Relaxed point defects in AlPO4 (P2/c)

Each is one defect in a periodic cell, named by the atoms that it adds and removes. Nearby atoms may have rearranged, and its site needn't be the most stable one. Unless it was free, the lattice is the bulk crystal's, which may come from another functional.

One interstitial Pd atom (Al12O48P12Pd, charge +2), loosely relaxed in r2SCAN:
73
Lattice="0 9.7446 0 0.0296 4.8723 -8.7395 -10.8801 0 0.0121" pbc="T T T"
P -8.968 8.493 -8.697
Al -3.55 8.428 -8.634
Al -3.63 13.391 -8.574
O -8.562 7.036 -8.548
P -9.094 13.255 -8.549
O -2.791 5.246 -8.351
O -2.993 10.044 -8.44
O -8.669 11.806 -8.414
O -0.451 6.028 -8.044
O -0.745 10.893 -7.774
O -5.963 11.187 -7.665
O -6.067 6.155 -7.54
O -9.562 8.956 -7.369
O -9.696 13.678 -7.204
O -4.066 7.578 -7.079
O -4.34 13.004 -7.046
Al -10.732 5.164 -6.614
Al -10.796 9.9 -6.607
Pd -2.692 6.128 -6.502
P -5.467 7.031 -6.475
P -5.437 12.051 -6.53
O -6.332 8.207 -6.087
O -1.437 4.59 -5.869
O -1.14 8.798 -5.924
O -6.553 12.889 -5.929
O -4.817 11.129 -5.482
O -10.051 6.124 -5.37
O -10.153 10.853 -5.313
O -5.068 6.224 -5.241
O -2.236 12.157 -4.807
O -2.482 7.092 -4.72
O -7.798 10.257 -4.68
O -7.833 5.282 -4.572
P -1.774 8.513 -4.58
Al -7.131 8.668 -4.564
P -1.852 3.84 -4.503
Al -7.282 3.639 -4.425
P -8.998 6.214 -4.256
Al -3.559 11.09 -4.295
O -8.488 7.642 -4.204
O -2.875 9.486 -4.224
P -9.073 10.986 -4.243
O -8.711 2.705 -4.038
O -3.07 4.572 -3.951
Al -3.835 6.125 -3.99
O -0.658 3.914 -3.589
O -0.755 8.39 -3.469
O -5.939 8.522 -3.295
O -6.065 3.486 -3.173
O -9.641 5.862 -2.919
O -9.61 10.402 -2.936
O -4.239 1.812 -2.764
O -4.344 6.759 -2.502
Al -10.811 4.781 -2.218
Al -10.824 9.375 -2.247
P -5.427 2.558 -2.147
P -5.492 7.703 -2.094
O -6.447 1.559 -1.614
O -6.634 6.846 -1.582
O -1.286 10.361 -1.628
O -1.269 5.601 -1.457
O -10.047 3.739 -1.063
O -4.898 3.411 -0.986
O -4.92 8.636 -1.023
O -10.177 8.503 -0.907
O -2.18 2.622 -0.415
P -1.633 1.216 -0.297
O -7.753 4.443 -0.312
O -2.344 7.49 -0.272
Al -7.251 1.11 -0.135
Al -7.238 6.095 -0.126
P -1.837 6.061 -0.119
O -7.907 9.248 -0.144

One interstitial Pd atom (Al12O48P12Pd, charge +4), loosely relaxed in r2SCAN:
73
Lattice="0 9.7446 0 0.0296 4.8723 -8.7395 -10.8801 0 0.0121" pbc="T T T"
P -8.933 13.501 -8.727
Al -3.647 8.694 -8.598
Al -3.581 13.369 -8.608
O -3.14 5.314 -8.463
P -9.062 8.565 -8.531
O -8.463 7.053 -8.389
O -8.514 12.094 -8.423
O -2.97 10.253 -8.299
O -0.818 6 -7.774
O -0.6 10.926 -7.774
O -5.943 11.037 -7.673
O -6.283 6.025 -7.544
O -9.284 4.531 -7.325
O -4.723 8.046 -7.299
O -9.616 8.891 -7.17
O -4.298 12.855 -7.106
Al -0.026 5.081 -6.603
Pd -8.121 6.122 -6.607
P -5.406 11.958 -6.579
P -5.486 7.021 -6.548
Al -0.005 9.956 -6.471
O -6.566 12.866 -6.102
O -6.834 7.633 -5.904
O -1.215 8.914 -5.807
O -0.853 3.96 -5.663
O -9.885 6.231 -5.53
O -4.761 6.214 -5.54
O -4.918 11.082 -5.433
O -10.126 10.92 -5.233
O -2.194 11.783 -4.87
O -7.894 5.242 -4.743
O -2.148 6.972 -4.615
P -1.74 3.438 -4.519
Al -7.165 3.531 -4.541
P -1.795 8.453 -4.475
O -7.889 10.091 -4.514
O -2.947 4.353 -4.325
Al -3.528 5.977 -4.251
Al -7.281 8.514 -4.31
Al -3.598 10.895 -4.303
P -9.112 6.092 -4.123
O -3.061 9.243 -4.13
P -9.086 10.987 -4.134
O -8.562 2.673 -4.001
O -8.601 7.453 -3.781
O -5.863 3.694 -3.426
O -0.737 8.597 -3.38
O -5.888 8.325 -3.346
O -0.901 3.4 -3.247
O -9.867 5.393 -3.075
O -4.136 1.933 -2.826
O -4.312 6.472 -2.783
O -9.657 10.556 -2.787
P -5.225 2.855 -2.322
P -5.368 7.408 -2.22
Al -0.174 4.452 -2.105
Al -0.113 9.626 -2.135
O -6.349 1.958 -1.751
O -6.557 6.595 -1.688
O -1.373 0.853 -1.441
O -1.271 5.572 -1.383
O -4.729 3.784 -1.237
O -4.804 8.297 -1.128
O -10.119 3.59 -0.886
O -10.225 8.713 -0.796
O -7.802 9.412 -0.585
Al -7.14 1.247 -0.476
O -7.909 4.533 -0.203
O -2.148 7.613 -0.241
P -1.947 1.283 -0.101
O -2.345 2.745 -0.132
Al -7.203 6.139 -0.139
P -1.764 6.152 -0.05

One interstitial Pd atom (Al12O48P12Pd), loosely relaxed in r2SCAN:
73
Lattice="0 9.7446 0 0.0296 4.8723 -8.7395 -10.8801 0 0.0121" pbc="T T T"
O -2.973 5.323 -8.712
Al -3.615 13.462 -8.718
P -9.011 8.475 -8.569
Al -3.608 8.464 -8.628
P -9.097 13.337 -8.577
O -8.569 7.02 -8.473
O -3.088 10.121 -8.541
O -8.723 11.868 -8.454
O -0.729 5.995 -7.817
O -0.811 10.846 -7.761
O -5.942 6.003 -7.739
O -6.08 11.438 -7.621
O -9.71 8.865 -7.272
O -9.613 4.086 -7.233
O -4.32 13.142 -7.156
O -4.323 7.795 -7.13
P -5.457 6.862 -6.59
P -5.483 12.365 -6.57
Al 0.01 5.072 -6.55
Al -0.037 9.886 -6.538
O -6.633 7.697 -6.082
Pd -4.643 9.635 -6.075
O -6.566 3.538 -6.035
O -1.229 4.095 -5.82
O -1.3 8.974 -5.75
O -4.849 6.04 -5.472
O -4.961 11.549 -5.364
O -10.13 6.073 -5.333
O -10.099 10.855 -5.341
O -7.762 10.158 -4.756
O -2.212 11.886 -4.656
O -2.294 7.059 -4.566
Al -7.197 8.511 -4.616
P -1.778 3.586 -4.491
Al -7.259 3.762 -4.452
O -7.881 5.369 -4.471
P -1.766 8.477 -4.381
Al -3.612 10.896 -4.265
P -8.99 10.963 -4.303
O -8.587 2.679 -4.166
Al -3.636 6.015 -4.202
P -9.118 6.228 -4.204
O -2.999 4.412 -4.073
O -8.664 7.675 -4.132
O -2.846 9.37 -3.772
O -0.696 3.686 -3.418
O -0.586 8.468 -3.413
O -6.038 8.296 -3.34
O -6.037 3.536 -3.239
O -9.494 10.464 -2.951
O -9.746 5.816 -2.88
O -4.346 1.716 -2.775
O -4.394 6.515 -2.726
P -5.457 2.578 -2.205
Al 0.007 4.693 -2.187
P -5.489 7.442 -2.208
Al -10.789 9.551 -2.222
O -6.575 1.672 -1.685
O -6.608 6.589 -1.615
O -1.092 0.893 -1.546
O -1.274 5.606 -1.449
O -4.907 8.371 -1.15
O -4.893 3.417 -1.062
O -10.002 3.757 -1.001
O -10.201 8.607 -0.899
O -2.175 2.741 -0.296
O -2.297 7.535 -0.283
O -7.878 9.248 -0.259
Al -7.261 1.122 -0.19
P -1.742 1.28 -0.227
Al -7.29 6.129 -0.084
P -1.873 6.084 -0.135
O -7.787 4.462 -0.047

One interstitial Pd atom (Al12O48P12Pd, charge -2), loosely relaxed in r2SCAN:
73
Lattice="0 9.7446 0 0.0296 4.8723 -8.7395 -10.8801 0 0.0121" pbc="T T T"
O -0.629 4.954 -8.69
Al -3.744 8.602 -8.723
Al -3.556 13.483 -8.658
P -9.054 8.465 -8.561
O -3.109 10.209 -8.499
P -8.888 13.293 -8.532
O -8.682 6.989 -8.439
O -8.475 11.847 -8.233
O -6.032 6.348 -7.614
O -0.85 10.788 -7.609
O -5.873 11.03 -7.574
O -9.547 4.101 -7.28
O -4.387 8.175 -7.151
O -9.595 8.981 -7.231
Pd -1.323 7.281 -7.15
O -4.32 12.963 -7.148
Al -0.13 5.143 -6.949
P -5.434 7.255 -6.553
P -5.335 12.007 -6.529
Al -0.001 9.842 -6.422
O -1.235 4.056 -6.003
O -6.506 12.825 -5.978
O -6.54 8.112 -5.944
O -4.792 6.375 -5.491
O -1.103 8.838 -5.483
O -10.186 5.87 -5.437
O -4.699 11.181 -5.423
O -10.133 10.773 -5.156
P -1.777 3.66 -4.65
O -7.871 5.263 -4.696
O -2.161 11.928 -4.678
Al -7.339 3.622 -4.553
P -9.152 6.057 -4.363
Al -7.313 8.495 -4.434
O -7.847 10.14 -4.394
O -3.072 4.433 -4.322
O -8.736 7.526 -4.263
Al -3.645 6.058 -4.234
O -2.238 7.063 -4.239
P -1.764 8.503 -4.12
Al -3.541 11.043 -4.105
O -8.7 2.674 -4.037
P -9.115 10.945 -4.034
O -3.002 9.391 -3.945
O -0.773 3.881 -3.531
O -6.168 3.549 -3.281
O -6.095 8.241 -3.223
O -9.666 5.637 -2.984
O -0.778 8.61 -2.997
O -4.443 1.851 -2.733
O -4.469 6.391 -2.745
O -9.655 10.54 -2.688
P -5.581 2.69 -2.174
Al -0.02 4.688 -2.203
P -5.489 7.351 -2.144
O -1.29 1.226 -1.824
Al -0.068 9.66 -1.696
O -6.642 1.732 -1.623
O -6.604 6.518 -1.53
O -1.193 5.639 -1.338
O -5.149 3.647 -1.073
O -4.818 8.23 -1.114
O -9.754 8.426 -1.056
O -10.074 3.77 -0.957
O -2.623 2.822 -0.821
P -1.858 1.439 -0.351
O -2.219 7.557 -0.193
O -3.158 0.508 -0.121
Al -7.268 1.195 -0.09
O -7.795 4.363 -0.135
O -7.636 9.252 -0.072
Al -7.184 5.978 0.007
P -1.846 6.1 -0.043

One interstitial Pd atom (Al12O48P12Pd, charge -1, atomic moments summing to 0.7 μB), loosely relaxed in r2SCAN:
73
Lattice="0 9.7446 0 0.0296 4.8723 -8.7395 -10.8801 0 0.0121" pbc="T T T"
O -3.121 5.346 -8.729
Al -3.744 8.644 -8.687
O -0.57 5.087 -8.637
P -9.075 8.45 -8.58
P -8.902 13.265 -8.557
Al -3.592 13.438 -8.616
O -8.712 6.97 -8.464
O -3.088 10.244 -8.515
O -8.476 11.822 -8.301
O -6.047 6.363 -7.619
O -0.828 10.826 -7.622
O -5.88 10.99 -7.568
O -9.67 8.936 -7.259
O -9.547 13.762 -7.268
Pd -1.362 7.316 -7.194
O -4.362 8.153 -7.135
O -4.335 12.918 -7.113
Al -0.064 5.051 -6.886
P -5.442 7.253 -6.547
P -5.364 11.964 -6.509
Al 0.022 9.904 -6.42
O -1.249 4.072 -5.986
O -6.542 12.782 -5.976
O -6.531 8.136 -5.947
O -10.183 5.938 -5.5
O -4.815 6.36 -5.487
O -1.093 8.878 -5.525
O -4.739 11.142 -5.394
O -10.108 10.821 -5.158
O -7.892 5.258 -4.741
O -2.177 11.925 -4.685
P -1.798 3.655 -4.632
Al -7.329 3.629 -4.542
P -9.145 6.085 -4.402
Al -7.295 8.52 -4.432
O -3.082 4.437 -4.308
O -2.22 7.057 -4.342
O -8.721 7.545 -4.292
O -7.851 10.159 -4.347
Al -3.646 6.069 -4.241
P -1.758 8.5 -4.175
Al -3.549 11.02 -4.11
O -8.692 2.701 -3.984
O -3.002 9.37 -3.971
P -9.111 10.977 -4.012
O -0.788 3.863 -3.516
O -6.133 3.553 -3.286
O -6.087 8.247 -3.217
O -9.69 5.661 -3.041
O -0.77 8.593 -3.047
O -4.383 1.868 -2.705
O -4.416 6.435 -2.735
O -9.701 10.574 -2.68
P -5.547 2.696 -2.176
Al -0.013 4.714 -2.224
P -5.473 7.36 -2.143
O -1.431 1.111 -1.819
Al -0.08 9.65 -1.751
O -6.608 1.746 -1.617
O -6.569 6.493 -1.542
O -1.18 5.669 -1.351
O -5.088 3.656 -1.083
O -4.83 8.249 -1.097
O -10.084 3.766 -0.988
O -9.831 8.42 -1.039
O -2.513 2.817 -0.608
P -1.87 1.333 -0.325
O -2.194 7.602 -0.192
Al -7.276 1.196 -0.102
O -7.809 4.342 -0.122
P -1.822 6.137 -0.054
O -7.68 9.254 -0.107
Al -7.169 5.951 -0.014

One interstitial Pd atom (Al12O48P12Pd, charge +1, atomic moments summing to 1 μB), loosely relaxed in r2SCAN:
73
Lattice="0 9.7446 0 0.0296 4.8723 -8.7395 -10.8801 0 0.0121" pbc="T T T"
O -2.857 5.251 -8.554
P -8.997 8.479 -8.65
Al -3.572 8.471 -8.613
P -9.056 13.296 -8.558
Al -3.612 13.394 -8.628
O -8.58 7.024 -8.508
O -2.998 10.092 -8.442
O -8.652 11.839 -8.425
O -0.507 5.976 -8.049
O -0.734 10.894 -7.766
O -5.968 11.172 -7.659
O -6.045 6.182 -7.549
O -9.607 8.936 -7.328
O -9.634 13.732 -7.214
O -4.185 7.778 -7.083
O -4.309 12.971 -7.093
Al -10.785 5.121 -6.614
Al -10.833 9.901 -6.565
Pd -2.668 6.126 -6.515
P -5.471 7.104 -6.492
P -5.406 12.046 -6.546
O -6.461 8.177 -6.08
O -6.511 12.908 -5.95
O -1.339 4.364 -5.863
O -1.194 8.869 -5.855
O -4.801 11.128 -5.489
O -10.083 6.108 -5.384
O -5.044 6.295 -5.263
O -10.126 10.857 -5.304
O -7.773 10.256 -4.668
O -2.216 12.041 -4.748
O -7.842 5.316 -4.596
O -2.373 7.085 -4.58
Al -7.257 3.684 -4.466
P -1.818 3.738 -4.513
P -1.777 8.515 -4.494
Al -7.183 8.632 -4.545
P -9.042 6.204 -4.266
Al -3.575 11.04 -4.263
O -8.57 7.646 -4.175
P -9.038 11.011 -4.247
O -8.675 2.735 -4.092
Al -3.764 6.093 -4.066
O -2.926 9.435 -4.116
O -3.051 4.505 -4.017
O -0.683 3.817 -3.515
O -0.692 8.487 -3.437
O -5.981 8.451 -3.295
O -6.066 3.516 -3.199
O -9.665 5.801 -2.936
O -9.546 10.47 -2.914
O -4.281 1.806 -2.761
O -4.368 6.659 -2.567
P -5.435 2.603 -2.155
Al -10.832 4.733 -2.208
Al -10.791 9.478 -2.227
P -5.496 7.6 -2.131
O -1.224 10.508 -1.679
O -6.476 1.635 -1.601
O -6.638 6.745 -1.605
O -1.253 5.599 -1.446
O -4.924 8.523 -1.057
O -4.882 3.476 -1.028
O -10.057 3.725 -1.03
O -10.137 8.56 -0.916
O -2.189 2.671 -0.381
P -1.678 1.24 -0.322
O -7.784 4.436 -0.252
O -2.294 7.513 -0.288
O -7.852 9.263 -0.165
Al -7.237 1.142 -0.116
Al -7.244 6.081 -0.114
P -1.823 6.077 -0.118

One interstitial Pd atom (Al12O48P12Pd, charge +3, atomic moments summing to 1 μB), loosely relaxed in r2SCAN:
73
Lattice="0 9.7446 0 0.0296 4.8723 -8.7395 -10.8801 0 0.0121" pbc="T T T"
P -8.997 8.464 -8.683
Al -3.563 8.507 -8.722
O -8.614 6.993 -8.554
P -9.078 13.237 -8.553
Al -3.649 13.359 -8.574
O -2.986 10.104 -8.506
O -2.879 5.28 -8.365
O -8.662 11.794 -8.357
O -0.706 6.16 -7.8
O -0.734 10.908 -7.797
O -5.939 11.168 -7.681
O -6.043 6.196 -7.591
O -9.596 8.909 -7.353
O -9.757 13.707 -7.259
O -4.021 7.632 -7.143
O -4.317 12.982 -7.028
Al -10.752 5.143 -6.556
Al -10.803 9.908 -6.623
Pd -2.7 6.142 -6.504
P -5.399 7.032 -6.536
P -5.435 12.033 -6.535
O -6.246 8.129 -5.98
O -6.556 12.883 -5.963
O -1.169 8.819 -5.936
O -1.492 4.579 -5.841
O -4.835 11.108 -5.478
O -4.788 6.117 -5.426
O -10.04 6.088 -5.335
O -10.159 10.844 -5.322
O -2.243 12.129 -4.759
O -2.432 7.074 -4.713
O -7.788 10.274 -4.699
O -7.768 5.32 -4.583
P -1.765 8.538 -4.578
Al -7.281 3.645 -4.461
P -1.866 3.809 -4.454
Al -7.141 8.683 -4.534
P -9.07 11.004 -4.268
Al -3.591 11.067 -4.281
P -8.963 6.212 -4.245
O -8.504 7.657 -4.212
O -2.902 9.458 -4.206
O -8.727 2.732 -4.092
O -3.07 4.552 -3.895
Al -3.785 6.119 -3.933
O -0.644 3.915 -3.588
O -0.743 8.428 -3.473
O -5.965 8.522 -3.263
O -6.066 3.469 -3.217
O -9.579 5.836 -2.904
O -9.588 10.431 -2.946
O -4.254 1.796 -2.745
O -4.386 6.75 -2.498
Al -10.764 9.371 -2.253
P -5.452 2.558 -2.167
Al -10.786 4.789 -2.219
P -5.537 7.688 -2.071
O -6.48 1.57 -1.63
O -6.674 6.818 -1.578
O -1.239 5.658 -1.496
O -1.173 10.351 -1.505
O -10.069 3.73 -1.053
O -4.94 3.441 -1.016
O -10.116 8.456 -0.953
O -4.958 8.604 -0.993
O -2.228 2.644 -0.499
P -1.7 1.255 -0.28
O -7.77 4.407 -0.268
O -2.305 7.547 -0.289
Al -7.273 1.106 -0.156
P -1.809 6.109 -0.155
Al -7.251 6.063 -0.105
O -7.884 9.228 -0.114
